Relaxed surfaces of CoAl4Zn2 (Cmcm)

Miller indices refer to the conventional cell with roughly a = 7.3 Å, b = 6.3 Å, c = 8.7 Å. A slab's termination, or an adsorbate's site, needn't be the most stable one. Unless it was free, the lattice is the bulk crystal's, which may come from another functional.

A (111) slab (16 Al, 4 Co and 8 Zn atoms), relaxed in RPBE:
28
Lattice="4.9127 0 0 0.7491 10.0834 0 0 0 21.2539" pbc="T T F"
Al 4.151 7.397 7.03
Al 2.664 9.828 7.162
Zn 2.532 3.008 7.314
Al 5.239 4.717 7.432
Al 0.212 1.857 7.585
Co 5.043 9.581 7.707
Zn 2.815 5.465 8.278
Zn 1.562 7.59 8.254
Al 3.273 1.086 9.293
Co 4.04 3.546 9.366
Al 4.036 8.316 9.66
Zn 1.572 9.88 9.666
Al 1.51 3.165 9.899
Al 5.298 5.737 10.046
Al 3.029 5.079 11.208
Al 1.904 7.651 11.355
Zn 1.843 0.935 11.588
Al 4.291 2.499 11.594
Co 4.287 7.269 11.888
Al 5.054 9.729 11.961
Zn 1.853 3.225 13
Zn 0.6 5.35 12.976
Co 3.284 1.234 13.547
Al 3.203 8.959 13.669
Al 3.088 6.098 13.822
Zn 0.883 7.807 13.94
Al 0.751 0.988 14.092
Al 4.176 3.419 14.224

A (111) slab with Cl added as an adsorbate (32 Al, 1 Cl, 8 Co and 16 Zn atoms), relaxed in RPBE with the first 28 atoms held:
57
Lattice="9.8255 0 0 0.7491 10.0834 0 0 0 21.2539" pbc="T T F"
Al 4.151 7.397 5.78
Al 9.064 7.397 5.78
Al 2.664 9.828 5.912
Al 7.576 9.828 5.912
Zn 2.532 3.008 6.064
Zn 7.444 3.008 6.064
Al 5.239 4.717 6.182
Al 10.152 4.717 6.182
Al 0.212 1.857 6.335
Al 5.124 1.857 6.335
Co 5.043 9.581 6.457
Co 9.956 9.581 6.457
Zn 2.815 5.465 7.028
Zn 7.727 5.465 7.028
Zn 1.562 7.59 7.004
Zn 6.474 7.59 7.004
Al 3.273 1.086 8.043
Al 8.186 1.086 8.043
Co 4.04 3.546 8.116
Co 8.953 3.546 8.116
Al 4.036 8.316 8.41
Al 8.949 8.316 8.41
Zn 1.572 9.88 8.416
Zn 6.484 9.88 8.416
Al 1.51 3.165 8.649
Al 6.423 3.165 8.649
Al 5.298 5.737 8.796
Al 10.211 5.737 8.796
Al 3.023 5.086 9.977
Al 7.957 5.064 9.964
Al 1.905 7.672 10.064
Al 6.837 7.655 10.092
Zn 1.838 0.941 10.319
Zn 6.753 0.97 10.347
Al 4.282 2.445 10.303
Al 9.207 2.485 10.336
Co 9.21 7.263 10.618
Co 4.292 7.256 10.658
Al 5.049 9.715 10.664
Al 9.972 9.724 10.7
Zn 5.554 5.311 11.573
Zn 1.889 3.207 11.73
Zn 0.639 5.356 11.759
Zn 6.782 3.209 11.919
Co 3.294 1.2 12.265
Co 8.22 1.215 12.293
Al 8.167 8.923 12.426
Al 3.216 8.977 12.396
Al 3.019 6.239 12.53
Al 8.018 6.071 12.558
Zn 0.876 7.819 12.677
Zn 5.832 7.802 12.662
Al 5.665 0.852 12.837
Al 0.779 0.986 12.841
Al 4.293 3.244 12.96
Al 9.153 3.397 12.965
Cl 3.706 4.938 14.503

A (111) slab with Cl added as an adsorbate (32 Al, 1 Cl, 8 Co and 16 Zn atoms), relaxed in RPBE with the first 28 atoms held:
57
Lattice="9.8255 0 0 0.7491 10.0834 0 0 0 21.2539" pbc="T T F"
Al 4.151 7.397 5.78
Al 9.064 7.397 5.78
Al 2.664 9.828 5.912
Al 7.576 9.828 5.912
Zn 2.532 3.008 6.064
Zn 7.444 3.008 6.064
Al 5.239 4.717 6.182
Al 10.152 4.717 6.182
Al 0.212 1.857 6.335
Al 5.124 1.857 6.335
Co 5.043 9.581 6.457
Co 9.956 9.581 6.457
Zn 2.815 5.465 7.028
Zn 7.727 5.465 7.028
Zn 1.562 7.59 7.004
Zn 6.474 7.59 7.004
Al 3.273 1.086 8.043
Al 8.186 1.086 8.043
Co 4.04 3.546 8.116
Co 8.953 3.546 8.116
Al 4.036 8.316 8.41
Al 8.949 8.316 8.41
Zn 1.572 9.88 8.416
Zn 6.484 9.88 8.416
Al 1.51 3.165 8.649
Al 6.423 3.165 8.649
Al 5.298 5.737 8.796
Al 10.211 5.737 8.796
Al 2.997 5.108 9.896
Al 7.933 5.08 9.95
Al 6.814 7.647 10.092
Al 1.896 7.665 10.087
Zn 1.835 0.997 10.329
Zn 6.758 0.951 10.336
Al 9.21 2.509 10.346
Al 4.287 2.524 10.372
Co 4.292 7.272 10.618
Co 9.194 7.267 10.638
Al 5.041 9.739 10.658
Al 9.976 9.743 10.693
Zn 0.581 5.332 11.714
Zn 6.752 3.207 11.822
Zn 5.433 5.297 11.755
Zn 1.971 3.294 11.896
Co 3.305 1.233 12.267
Co 8.222 1.23 12.285
Al 8.146 8.931 12.393
Al 3.204 8.993 12.381
Al 3.029 6.176 12.476
Al 7.971 6.064 12.559
Zn 0.877 7.831 12.675
Zn 5.808 7.801 12.665
Al 5.667 0.864 12.814
Al 0.783 1.02 12.839
Al 9.096 3.41 12.987
Al 4.276 3.242 13.263
Cl 4.427 3.881 15.33

A (111) slab with Cl added as an adsorbate (32 Al, 1 Cl, 8 Co and 16 Zn atoms), relaxed in RPBE with the first 28 atoms held:
57
Lattice="9.8255 0 0 0.7491 10.0834 0 0 0 21.2539" pbc="T T F"
Al 4.151 7.397 5.78
Al 9.064 7.397 5.78
Al 2.664 9.828 5.912
Al 7.576 9.828 5.912
Zn 2.532 3.008 6.064
Zn 7.444 3.008 6.064
Al 5.239 4.717 6.182
Al 10.152 4.717 6.182
Al 0.212 1.857 6.335
Al 5.124 1.857 6.335
Co 5.043 9.581 6.457
Co 9.956 9.581 6.457
Zn 2.815 5.465 7.028
Zn 7.727 5.465 7.028
Zn 1.562 7.59 7.004
Zn 6.474 7.59 7.004
Al 3.273 1.086 8.043
Al 8.186 1.086 8.043
Co 4.04 3.546 8.116
Co 8.953 3.546 8.116
Al 4.036 8.316 8.41
Al 8.949 8.316 8.41
Zn 1.572 9.88 8.416
Zn 6.484 9.88 8.416
Al 1.51 3.165 8.649
Al 6.423 3.165 8.649
Al 5.298 5.737 8.796
Al 10.211 5.737 8.796
Al 3.023 5.081 9.918
Al 7.939 5.095 9.939
Al 1.926 7.662 10.095
Al 6.817 7.658 10.123
Zn 1.855 0.902 10.339
Zn 6.736 0.927 10.337
Al 4.289 2.477 10.33
Al 9.197 2.505 10.331
Co 9.222 7.284 10.639
Co 4.305 7.263 10.658
Al 9.941 9.748 10.666
Al 5.016 9.671 10.794
Zn 1.826 3.226 11.704
Zn 6.775 3.23 11.725
Zn 5.511 5.341 11.73
Zn 0.609 5.388 11.799
Co 8.197 1.247 12.278
Co 3.278 1.268 12.279
Al 8.115 8.975 12.374
Al 3.08 6.088 12.503
Al 8.016 6.086 12.552
Zn 0.963 7.912 12.644
Al 0.755 0.943 12.813
Al 5.661 1.02 12.831
Zn 5.893 7.693 12.807
Al 3.346 8.992 12.773
Al 4.148 3.427 12.96
Al 9.094 3.402 12.971
Cl 4.357 8.206 14.736

A (111) slab with OH added as an adsorbate (32 Al, 8 Co, 1 H, 1 O and 16 Zn atoms), relaxed in RPBE with the first 28 atoms held:
58
Lattice="9.8255 0 0 0.7491 10.0834 0 0 0 21.2539" pbc="T T F"
Al 4.151 7.397 5.78
Al 9.064 7.397 5.78
Al 2.664 9.828 5.912
Al 7.576 9.828 5.912
Zn 2.532 3.008 6.064
Zn 7.444 3.008 6.064
Al 5.239 4.717 6.182
Al 10.152 4.717 6.182
Al 0.212 1.857 6.335
Al 5.124 1.857 6.335
Co 5.043 9.581 6.457
Co 9.956 9.581 6.457
Zn 2.815 5.465 7.028
Zn 7.727 5.465 7.028
Zn 1.562 7.59 7.004
Zn 6.474 7.59 7.004
Al 3.273 1.086 8.043
Al 8.186 1.086 8.043
Co 4.04 3.546 8.116
Co 8.953 3.546 8.116
Al 4.036 8.316 8.41
Al 8.949 8.316 8.41
Zn 1.572 9.88 8.416
Zn 6.484 9.88 8.416
Al 1.51 3.165 8.649
Al 6.423 3.165 8.649
Al 5.298 5.737 8.796
Al 10.211 5.737 8.796
Al 3.03 5.076 9.986
Al 7.971 5.059 9.969
Al 1.911 7.666 10.075
Al 6.842 7.658 10.096
Zn 1.851 0.908 10.322
Al 4.283 2.455 10.307
Al 9.201 2.476 10.331
Zn 6.752 0.974 10.352
Co 9.222 7.267 10.621
Co 4.294 7.252 10.665
Al 5.062 9.715 10.683
Al 9.977 9.72 10.714
Zn 5.61 5.317 11.509
Zn 1.855 3.182 11.649
Zn 0.663 5.365 11.762
Zn 6.776 3.218 11.97
Co 3.299 1.217 12.276
Co 8.219 1.223 12.3
Al 8.157 8.934 12.43
Al 3.225 8.972 12.412
Al 8.038 6.084 12.56
Al 3.072 6.199 12.555
Zn 0.903 7.798 12.684
Zn 5.834 7.785 12.665
Al 5.661 0.898 12.85
Al 0.785 0.991 12.845
Al 4.244 3.328 12.924
Al 9.167 3.406 12.95
O 3.649 4.891 13.888
H 2.957 4.716 14.553

A (111) slab with OH added as an adsorbate (32 Al, 8 Co, 1 H, 1 O and 16 Zn atoms), relaxed in RPBE with the first 28 atoms held:
58
Lattice="9.8255 0 0 0.7491 10.0834 0 0 0 21.2539" pbc="T T F"
Al 4.151 7.397 5.78
Al 9.064 7.397 5.78
Al 2.664 9.828 5.912
Al 7.576 9.828 5.912
Zn 2.532 3.008 6.064
Zn 7.444 3.008 6.064
Al 5.239 4.717 6.182
Al 10.152 4.717 6.182
Al 0.212 1.857 6.335
Al 5.124 1.857 6.335
Co 5.043 9.581 6.457
Co 9.956 9.581 6.457
Zn 2.815 5.465 7.028
Zn 7.727 5.465 7.028
Zn 1.562 7.59 7.004
Zn 6.474 7.59 7.004
Al 3.273 1.086 8.043
Al 8.186 1.086 8.043
Co 4.04 3.546 8.116
Co 8.953 3.546 8.116
Al 4.036 8.316 8.41
Al 8.949 8.316 8.41
Zn 1.572 9.88 8.416
Zn 6.484 9.88 8.416
Al 1.51 3.165 8.649
Al 6.423 3.165 8.649
Al 5.298 5.737 8.796
Al 10.211 5.737 8.796
Al 3.021 5.082 9.906
Al 7.938 5.099 9.942
Al 1.928 7.663 10.098
Al 6.813 7.662 10.142
Zn 1.85 0.909 10.343
Zn 6.743 0.926 10.333
Al 4.291 2.473 10.327
Al 9.2 2.51 10.333
Co 4.305 7.257 10.65
Co 9.221 7.283 10.642
Al 9.942 9.748 10.665
Al 4.999 9.674 10.777
Zn 1.829 3.23 11.716
Zn 6.779 3.238 11.725
Zn 5.517 5.354 11.745
Zn 0.595 5.384 11.794
Co 8.201 1.248 12.277
Co 3.282 1.27 12.284
Al 8.123 8.975 12.379
Al 3.067 6.061 12.479
Al 8.015 6.094 12.56
Zn 0.977 7.915 12.647
Al 0.763 0.921 12.815
Al 5.668 1.024 12.807
Zn 5.903 7.701 12.845
Al 3.38 8.982 12.8
Al 4.157 3.426 12.955
Al 9.1 3.395 12.975
O 4.372 8.253 14.195
H 4.653 8.88 14.882

A (111) slab with OH added as an adsorbate (32 Al, 8 Co, 1 H, 1 O and 16 Zn atoms), relaxed in RPBE with the first 28 atoms held:
58
Lattice="9.8255 0 0 0.7491 10.0834 0 0 0 21.2539" pbc="T T F"
Al 4.151 7.397 5.78
Al 9.064 7.397 5.78
Al 2.664 9.828 5.912
Al 7.576 9.828 5.912
Zn 2.532 3.008 6.064
Zn 7.444 3.008 6.064
Al 5.239 4.717 6.182
Al 10.152 4.717 6.182
Al 0.212 1.857 6.335
Al 5.124 1.857 6.335
Co 5.043 9.581 6.457
Co 9.956 9.581 6.457
Zn 2.815 5.465 7.028
Zn 7.727 5.465 7.028
Zn 1.562 7.59 7.004
Zn 6.474 7.59 7.004
Al 3.273 1.086 8.043
Al 8.186 1.086 8.043
Co 4.04 3.546 8.116
Co 8.953 3.546 8.116
Al 4.036 8.316 8.41
Al 8.949 8.316 8.41
Zn 1.572 9.88 8.416
Zn 6.484 9.88 8.416
Al 1.51 3.165 8.649
Al 6.423 3.165 8.649
Al 5.298 5.737 8.796
Al 10.211 5.737 8.796
Al 3.022 5.078 9.95
Al 7.913 5.108 9.904
Al 1.901 7.644 10.096
Al 6.811 7.664 10.09
Zn 1.847 0.944 10.337
Zn 6.751 0.996 10.328
Al 4.301 2.506 10.345
Al 9.205 2.539 10.386
Co 4.282 7.265 10.641
Co 9.207 7.273 10.61
Al 5.062 9.742 10.691
Al 9.951 9.74 10.651
Zn 0.512 5.287 11.748
Zn 5.503 5.335 11.717
Zn 1.837 3.201 11.814
Zn 6.883 3.288 11.888
Co 3.308 1.227 12.287
Co 8.219 1.231 12.268
Al 3.233 8.925 12.394
Al 8.124 8.994 12.388
Al 7.95 6.191 12.484
Al 3.058 6.056 12.559
Zn 0.89 7.796 12.663
Zn 5.789 7.84 12.675
Al 0.75 0.847 12.813
Al 5.697 1.02 12.836
Al 4.18 3.411 12.981
Al 9.17 3.215 13.312
O 9.293 3.669 14.988
H 9.759 4.473 15.255
